Relaxed surfaces of KPt2In2 (I4/mmm)

Miller indices refer to the conventional cell with roughly a = 4.6 Å, c = 11.1 Å. A slab's termination, or an adsorbate's site, needn't be the most stable one. Unless it was free, the lattice is the bulk crystal's, which may come from another functional.

A (001) slab (12 In, 6 K and 12 Pt atoms), relaxed in r2SCAN+rVV10:
30
Lattice="6.4682 0 0 0 6.4682 0 0 0 32.1737" pbc="T T F"
K 0 0 7.633
Pt 3.234 0 9.176
Pt 0 3.234 9.174
In 1.635 1.636 10.517
In 4.833 1.636 10.517
In 1.635 4.832 10.517
In 4.833 4.832 10.517
Pt 0 0 11.998
Pt 3.234 3.234 12.051
K 3.234 0 13.3
K 0 3.234 13.292
Pt 0 0 14.585
Pt 3.234 3.234 14.626
In 1.605 1.617 16.087
In 4.863 1.617 16.087
In 1.605 4.851 16.087
In 4.863 4.851 16.087
Pt 3.234 0 17.548
Pt 0 3.234 17.589
K 0 0 18.882
K 3.234 3.234 18.873
Pt 3.234 0 20.123
Pt 0 3.234 20.176
In 1.635 1.598 21.657
In 4.833 1.598 21.657
In 1.635 4.87 21.657
In 4.833 4.87 21.657
Pt 0 0 23
Pt 3.234 3.234 22.997
K 0 3.234 24.54

A (101) slab (16 In, 8 K and 16 Pt atoms), relaxed in r2SCAN+rVV10:
40
Lattice="6.4131 0 0 -3.1512 8.546 0 0 0 32.4697" pbc="T T F"
K 6.356 0.005 7.745
In 3.253 1.228 8.879
In -1.419 5.415 8.862
Pt 5.296 2.843 9.519
Pt 0.528 7.169 9.477
Pt 1.138 1.981 10.413
Pt 2.805 6.296 10.369
In 3.166 3.687 10.907
In -1.559 7.932 10.974
K 4.792 0.614 12.017
K 0.019 4.885 12.009
In 1.587 1.835 13.081
In 3.222 6.114 13.052
Pt 3.663 3.496 13.618
Pt -1.11 7.762 13.66
Pt -0.512 2.648 14.622
Pt 1.139 6.907 14.618
In 6.348 0.03 15.174
In 1.573 4.292 15.17
K 3.155 1.25 16.242
K -1.634 5.513 16.228
In -0.052 2.471 17.3
In 1.586 6.733 17.296
Pt 2.033 4.115 17.848
Pt -2.77 8.402 17.851
Pt -0.521 7.548 18.81
Pt 4.27 3.267 18.852
In 4.712 0.649 19.418
In -0.067 4.928 19.389
K 1.501 1.878 20.461
K 3.141 6.149 20.453
In -0.072 7.377 21.496
In 4.767 3.076 21.563
Pt 5.128 0.467 22.101
Pt 0.382 4.782 22.056
Pt 2.638 3.92 22.951
Pt -2.159 8.14 22.993
In 2.94 1.348 23.608
In -1.733 5.535 23.59
K 1.577 6.758 24.725

A (103) slab (12 In, 6 K and 12 Pt atoms), relaxed in r2SCAN+rVV10:
30
Lattice="4.5737 0 0 -2.2868 8.8168 0 0 0 31.3603" pbc="T T F"
In 2.287 1.831 7.775
K 2.287 5.315 8.171
Pt 0 8.002 8.263
Pt 0 2.654 8.953
In 0 0.001 9.256
In 0 6.979 10.702
Pt 0 4.308 10.908
K 2.287 1.713 11.359
Pt 2.287 7.938 11.852
In 2.287 5.219 12.04
In 0 3.464 13.499
Pt 0 0.769 13.84
K 0 6.963 14.256
Pt 2.287 4.398 14.649
In 2.287 1.692 14.968
In 2.287 8.662 16.392
Pt 2.287 5.957 16.711
K 0 3.391 17.104
Pt 2.287 0.769 17.521
In 0 6.891 17.861
In 2.287 5.136 19.321
Pt 2.287 2.416 19.508
K 2.287 8.642 20.001
Pt 0 6.047 20.452
In 0 3.376 20.658
In 2.287 1.537 22.104
Pt 0 7.701 22.408
Pt 0 2.353 23.097
K 2.287 5.04 23.189
In 2.287 8.524 23.586

A (112) slab (12 In, 6 K and 12 Pt atoms), relaxed in r2SCAN+rVV10:
30
Lattice="6.4131 0 0 0 6.4682 0 0 0 30.8322" pbc="T T F"
K 4.863 3.234 7.99
Pt 3.725 0 8.145
In 1.711 1.642 8.419
In 1.711 4.826 8.419
Pt 6.095 0 9.09
Pt 2.103 3.234 10.603
K 3.207 0 11.247
In 6.392 1.636 11.196
In 6.392 4.832 11.196
Pt 4.338 3.234 11.888
Pt 0.42 0 13.34
In 4.747 1.618 14.026
K 1.533 3.234 14.007
In 4.747 4.85 14.026
Pt 2.65 0 14.657
Pt 5.173 3.234 16.175
K 6.29 0 16.825
In 3.076 1.616 16.806
In 3.076 4.852 16.806
Pt 0.99 3.234 17.493
Pt 3.484 0 18.944
In 1.431 1.598 19.636
K 4.615 3.234 19.585
In 1.431 4.87 19.636
Pt 5.719 0 20.229
Pt 1.728 3.234 21.742
In 6.111 1.592 22.414
In 6.111 4.876 22.414
Pt 4.098 3.234 22.687
K 2.959 0 22.842

A (102) slab (24 In, 12 K and 24 Pt atoms), relaxed in r2SCAN+rVV10:
60
Lattice="9.1474 0 0 0 14.3648 0 0 0 26.1395" pbc="T T F"
K 0 0.024 7.743
In 0 10.87 7.797
In 4.574 11.156 7.89
Pt 0 8.34 8.716
Pt 4.574 8.53 8.738
Pt 2.216 11.966 8.855
Pt 6.931 11.966 8.855
K 2.313 5.681 9.196
K 6.834 5.681 9.196
In 2.338 2.131 9.576
In 6.81 2.131 9.576
In 2.256 9.397 9.565
In 6.892 9.397 9.565
Pt 0 3.166 10.427
Pt 2.264 13.932 10.485
Pt 6.883 13.932 10.485
Pt 4.574 3.211 10.557
In 4.574 0.645 11.334
In 0 7.816 11.31
In 4.574 7.865 11.303
In 0 0.687 11.417
K 0 11.473 11.365
K 4.574 11.468 11.353
Pt 0 5.201 11.995
Pt 4.574 5.279 12.058
Pt 2.276 8.989 12.258
Pt 6.871 8.989 12.258
In 2.27 6.355 12.942
In 6.878 6.355 12.942
K 2.297 2.814 13.07
K 6.851 2.814 13.07
In 2.27 13.637 13.197
In 6.878 13.637 13.197
Pt 2.276 11.003 13.881
Pt 6.871 11.003 13.881
Pt 4.574 0.348 14.082
Pt 0 0.426 14.144
In 0 4.941 14.722
In 4.574 4.983 14.805
K 0 8.52 14.775
K 4.574 8.524 14.786
In 4.574 12.127 14.837
In 0 12.176 14.829
Pt 4.574 2.416 15.583
Pt 0 2.461 15.712
Pt 2.264 6.06 15.654
Pt 6.883 6.06 15.654
In 2.338 3.496 16.564
In 6.81 3.496 16.564
In 2.256 10.595 16.574
In 6.892 10.595 16.574
K 2.313 14.311 16.943
K 6.834 14.311 16.943
Pt 2.216 8.026 17.285
Pt 6.931 8.026 17.285
Pt 4.574 11.462 17.401
Pt 0 11.652 17.424
In 4.574 8.836 18.249
In 0 9.122 18.343
K 0 5.603 18.397

A (105) slab (24 In, 12 K and 24 Pt atoms), relaxed in r2SCAN+rVV10:
60
Lattice="9.1474 0 0 -2.2868 12.7047 0 0 0 27.5219" pbc="T T F"
K 0.006 0.067 7.62
Pt 6.905 2.742 8.144
Pt 2.247 2.752 8.153
In 2.281 5.418 8.284
In 6.871 5.408 8.275
In 4.579 3.235 9.274
In -0.001 3.32 9.363
K 2.295 8.683 9.448
K 6.848 8.614 9.547
Pt 4.578 5.901 9.622
Pt 0.002 5.97 9.627
Pt -0.032 11.235 10.065
Pt 4.608 11.234 10.071
In 2.309 1.183 10.271
In 6.843 1.182 10.268
In 2.287 11.839 11.208
In 6.863 11.841 11.292
Pt 0.002 1.827 11.638
Pt 4.577 1.835 11.636
K 2.305 4.472 11.754
K 6.846 4.472 11.76
Pt 0.003 7.084 11.929
Pt 4.568 7.066 11.91
In 0.001 9.744 12.27
In 4.571 9.732 12.268
In 2.292 7.724 13.237
In 6.854 7.713 13.238
Pt 2.288 10.427 13.567
Pt 6.857 10.4 13.597
K 2.302 0.357 13.763
K 6.846 0.354 13.759
Pt 0.003 3.017 13.925
Pt 4.572 2.99 13.955
In 0.007 5.704 14.284
In 4.569 5.693 14.285
In 2.29 3.684 15.254
In 6.86 3.673 15.252
Pt 6.857 6.332 15.593
Pt 2.292 6.35 15.612
K 0.015 8.945 15.762
K 4.555 8.944 15.767
Pt 2.284 11.581 15.886
Pt 6.859 11.589 15.884
In -0.002 1.575 16.229
In 4.573 1.577 16.314
In 0.017 12.234 17.254
In 4.552 12.233 17.251
Pt 2.252 2.182 17.451
Pt 6.893 2.181 17.457
Pt 6.859 7.446 17.895
Pt 2.282 7.515 17.9
K 0.012 4.803 17.975
K 4.565 4.733 18.074
In 6.861 10.097 18.159
In 2.282 10.181 18.248
In -0.011 8.008 19.247
In 4.58 7.998 19.238
Pt -0.045 10.674 19.378
Pt 4.613 10.665 19.368
K -0.006 0.645 19.902

A (213) slab (24 In, 12 K and 24 Pt atoms), relaxed in r2SCAN+rVV10:
60
Lattice="10.2271 0 0 -2.0454 12.6621 0 0 0 26.2951" pbc="T T F"
K 0.088 0.031 7.675
In 0.986 3.405 8.303
Pt 1.973 7.945 8.337
In -0.076 9.541 8.331
Pt 2.911 1.599 8.371
In 4.074 3.829 9.106
In 3.064 10.159 9.128
K 5.212 7.326 9.187
K 6.13 1.005 9.313
Pt 2.093 5.628 9.388
Pt 1.006 11.891 9.361
Pt 9.23 2.601 9.917
In 7.229 4.366 9.943
Pt 8.148 8.962 9.983
In 6.12 10.693 9.977
In -0.012 4.92 10.893
In -1.04 11.223 10.964
Pt 9.181 0.303 11.073
Pt 8.174 6.65 11.096
K 2.025 1.96 11.388
K 1.013 8.283 11.399
Pt 5.172 3.604 11.58
Pt 4.106 9.921 11.638
In 3.108 5.37 11.832
In 2.051 11.702 11.826
In 6.143 5.898 12.676
In 5.112 12.223 12.686
Pt 5.106 1.34 12.83
Pt 4.089 7.657 12.881
K 8.195 2.972 13.121
K 7.146 9.306 13.174
Pt 1.025 4.622 13.414
Pt 0.008 10.938 13.465
In 0.001 0.056 13.609
In -1.029 6.381 13.619
In 3.062 0.576 14.469
In 2.005 6.908 14.463
Pt 1.008 2.358 14.657
Pt -0.059 8.675 14.715
K 4.101 3.996 14.896
K 3.089 10.319 14.907
Pt 7.167 5.629 15.199
Pt 6.159 11.976 15.222
In 6.154 1.056 15.331
In 5.126 7.358 15.402
In 9.221 1.586 16.318
Pt 7.193 3.317 16.312
In 8.112 7.912 16.353
Pt 6.111 9.677 16.378
Pt 4.107 0.388 16.934
Pt 3.02 6.65 16.907
K -1.017 11.274 16.982
K -0.098 4.953 17.108
In 2.05 2.119 17.167
In 1.039 8.449 17.189
Pt 2.203 10.679 17.924
In 5.19 2.737 17.964
Pt 3.141 4.333 17.958
In 4.127 8.873 17.992
K 5.026 12.247 18.62

A (116) slab (14 In, 7 K and 14 Pt atoms), relaxed in r2SCAN+rVV10:
35
Lattice="6.4682 0 0 0 11.1715 0 0 0 26.132" pbc="T T F"
Pt 0 3.598 7.936
K 0 10.924 8.04
In 1.68 5.629 8.182
In 4.788 5.629 8.182
Pt 0 7.508 8.955
Pt 3.234 0.61 9.559
K 3.234 8.399 9.667
In 1.631 2.712 9.798
In 4.837 2.712 9.798
Pt 3.234 4.861 10.302
Pt 0 8.971 11.033
K 0 5.481 11.412
In 1.591 11.081 11.514
In 4.877 11.081 11.514
Pt 0 2.087 11.92
Pt 3.234 6.133 12.551
K 3.234 2.682 13.066
In 1.651 8.267 13.066
In 4.817 8.267 13.066
Pt 3.234 10.402 13.581
Pt 0 3.277 14.213
In 1.591 5.454 14.618
In 4.877 5.454 14.618
K 0 11.054 14.72
Pt 0 7.564 15.099
Pt 3.234 0.502 15.83
In 1.631 2.651 16.334
In 4.837 2.651 16.334
K 3.234 8.136 16.465
Pt 3.234 4.753 16.573
Pt 0 9.027 17.177
In 1.68 10.905 17.95
In 4.788 10.905 17.95
K 0 5.611 18.092
Pt 0 1.766 18.196

A (104) slab (18 In, 9 K and 18 Pt atoms), relaxed in r2SCAN+rVV10 with the first 20 atoms held:
45
Lattice="4.5737 0 0 0 21.3863 0 0 0 26.3681" pbc="T T F"
Pt 2.287 8.364 11.333
In 2.287 0.39 11.408
K 0 5.736 11.408
In 2.287 11.083 11.408
Pt 2.287 3.108 11.482
Pt 0 17.101 12.517
In 0 9.126 12.592
K 2.287 14.473 12.592
In 0 19.82 12.592
Pt 0 11.845 12.666
Pt 2.287 4.452 13.702
K 0 1.824 13.776
In 2.287 7.17 13.776
In 2.287 17.863 13.776
Pt 2.287 20.582 13.851
Pt 0 13.189 14.886
In 0 5.214 14.961
Pt 0 7.932 15.035
K 2.287 10.56 14.961
In 0 15.907 14.961
In 0 6.419 7.876
Pt 0 3.771 7.951
K 0 9.773 8.718
In 2.287 4.373 9.073
Pt 2.287 7.062 9.142
Pt 2.287 12.399 9.115
In 2.287 15.089 9.055
K 2.287 18.46 9.889
In 0 2.344 10.166
In 0 13.084 10.216
Pt 0 15.75 10.341
Pt 0 21.073 10.278
Pt 2.287 0.556 16.03
In 2.287 3.223 16.15
In 2.287 13.936 16.133
Pt 2.287 16.599 16.152
K 0 19.272 16.363
Pt 0 9.3 17.204
In 0 1.207 17.325
Pt 0 3.903 17.255
In 0 11.966 17.334
K 2.287 6.579 17.624
Pt 2.287 12.669 18.45
In 2.287 9.968 18.48
K 0 15.344 18.65

A (217) slab (36 In, 18 K and 36 Pt atoms), relaxed in r2SCAN+rVV10:
90
Lattice="10.2271 0 0 2.0454 18.1018 0 0 0 26.8236" pbc="T T F"
K 10.148 0.331 7.683
In 7.078 4.894 8.088
In 8.102 14.02 8.142
Pt 8.276 7.257 8.372
Pt 9.298 16.412 8.392
In 10.359 5.651 8.658
K 7.182 10.643 8.694
In 11.345 14.754 8.687
K 6.036 1.625 8.784
Pt 9.08 3.347 8.85
Pt 10.079 12.473 8.899
In 3.113 6.449 9.223
In 4.108 15.509 9.254
Pt 4.101 8.9 9.606
Pt 5.037 17.987 9.601
K 3.127 12.155 9.892
Pt 5.153 4.867 9.956
In 6.185 7.344 9.962
Pt 6.159 13.956 9.98
In 7.161 16.451 9.967
K 2.106 3.159 10.054
In 9.298 8.219 10.591
Pt 9.192 1.651 10.737
Pt 10.233 10.737 10.747
In 10.271 17.241 10.687
Pt 1.099 6.447 11.086
Pt 2.099 15.486 11.132
In 2.009 9.005 11.205
In 3.011 18.036 11.287
K 8.217 4.886 11.508
K 9.215 13.944 11.558
In 4.078 0.753 11.88
Pt 5.111 3.243 11.93
In 5.143 9.804 11.86
Pt 6.137 12.302 11.928
Pt 7.204 8.086 12.386
Pt 8.171 17.139 12.425
In 7.14 1.549 12.478
In 8.176 10.612 12.459
K 4.101 6.492 12.727
K 5.098 15.532 12.783
In 10.249 2.359 13.135
Pt 1.039 4.873 13.133
In 11.281 11.408 13.154
Pt 2.043 13.926 13.184
Pt 3.07 9.685 13.639
Pt 2.03 0.636 13.691
In 3.046 3.151 13.688
In 4.06 12.204 13.67
K 10.242 8.08 14.041
K 11.24 17.119 14.097
In 6.156 3.961 14.346
Pt 7.17 6.472 14.399
In 7.165 12.999 14.365
Pt 8.136 15.526 14.438
Pt 8.184 2.266 14.894
In 9.217 4.757 14.944
Pt 9.203 11.309 14.896
In 10.198 13.808 14.964
K 5.078 0.624 15.315
K 6.125 9.668 15.266
In 2.103 5.575 15.537
In 3.104 14.607 15.618
Pt 3.014 8.125 15.692
Pt 4.015 17.165 15.738
Pt 4.103 3.858 16.087
In 5.069 6.37 16.137
Pt 5.108 12.875 16.077
In 6.042 15.393 16.233
K 0.962 2.351 16.769
Pt 9.181 9.656 16.843
Pt 8.142 0.643 16.868
In 8.18 7.161 16.856
K 1.986 11.457 16.932
In 9.155 16.268 16.861
Pt 10.304 5.625 17.222
Pt 11.24 14.712 17.217
In 1.005 8.102 17.57
In 2 17.163 17.601
Pt 5.262 11.139 17.925
Pt 4.216 2.162 17.973
K 7.26 3.885 18.04
In 3.996 8.857 18.137
K 8.159 12.969 18.13
In 4.982 17.961 18.166
Pt 6.042 7.2 18.432
Pt 7.065 16.355 18.452
In 6.217 0.615 18.736
In 7.238 9.592 18.682
K 3.147 5.179 19.141

A (215) slab (14 In, 7 K and 14 Pt atoms), relaxed in r2SCAN+rVV10:
35
Lattice="9.1085 0 0 -3.367 8.4634 0 0 0 25.3279" pbc="T T F"
In 3.355 0.065 7.82
K 2.219 5.834 7.943
Pt 5.835 0.76 8.334
Pt 2.133 2.343 8.465
In 4.677 3.102 8.485
In 5.779 6.032 9.215
K -1.047 3.246 9.285
Pt -0.79 6.726 9.628
Pt 4.252 8.192 9.823
In 1.074 0.467 10.04
In 2.29 3.427 10.856
Pt 4.926 4.136 10.994
K 4.487 0.648 11.185
Pt 0.797 5.625 11.312
In 3.393 6.323 11.518
In 7.919 0.835 12.286
Pt 1.421 1.488 12.559
K -2.297 6.501 12.664
Pt 6.462 3.051 12.769
In -0.036 3.704 13.042
In 1.122 6.679 13.81
Pt 3.719 7.378 14.016
K 3.395 3.892 14.143
Pt 2.957 0.404 14.334
In 5.592 1.112 14.472
In 6.809 4.072 15.288
Pt 0.264 4.811 15.505
Pt 5.305 6.277 15.7
K -0.179 1.294 16.043
In -1.264 6.971 16.113
In 3.205 1.437 16.843
Pt 5.75 2.196 16.863
Pt 2.047 3.78 16.993
K 2.296 7.169 17.385
In 4.527 4.474 17.508

A (217) slab (18 In, 9 K and 18 Pt atoms), relaxed in r2SCAN+rVV10 with the first 17 atoms held:
45
Lattice="9.1085 0 0 -1.1483 10.1624 0 0 0 26.5107" pbc="T T F"
In -0.039 1.025 11.222
K 3.367 7.585 11.535
In 7.921 3.983 11.847
Pt 5.304 4.716 11.935
Pt 0.282 6.207 12.386
In 6.773 6.941 12.473
K 2.219 3.338 12.786
In 5.625 9.899 13.099
Pt 4.156 0.47 13.186
Pt 8.242 1.961 13.637
In 5.625 2.694 13.725
K -0.078 9.254 14.038
In 4.476 5.652 14.35
Pt 1.859 6.385 14.438
Pt 5.945 7.876 14.889
In 3.328 8.61 14.976
K 7.882 5.008 15.289
K 7.638 10.066 7.667
In 3.41 6.518 8.101
Pt 0.903 7.448 8.357
In 2.318 9.668 8.657
K 6.802 5.849 8.784
Pt 4.745 8.663 8.87
In 2.35 2.385 9.227
Pt -0.222 3.035 9.537
In 1.079 5.307 9.923
Pt 3.669 4.599 9.965
K 5.721 1.753 10.073
In -0.037 8.299 10.658
Pt 6.471 8.964 10.71
Pt 2.609 0.385 11.109
In 3.322 1.464 15.607
Pt 0.68 2.087 15.7
Pt 4.81 3.651 16.107
In 2.206 4.307 16.215
K 6.591 0.703 16.916
In 1.011 7.313 16.854
Pt 7.546 8.063 16.86
Pt 2.327 9.556 17.231
In 0.924 0.103 17.571
Pt 6.514 3.977 17.958
In -0.175 2.981 18.127
K 4.377 6.672 18.145
Pt 1.182 5.23 18.45
In 7.8 6.14 18.702
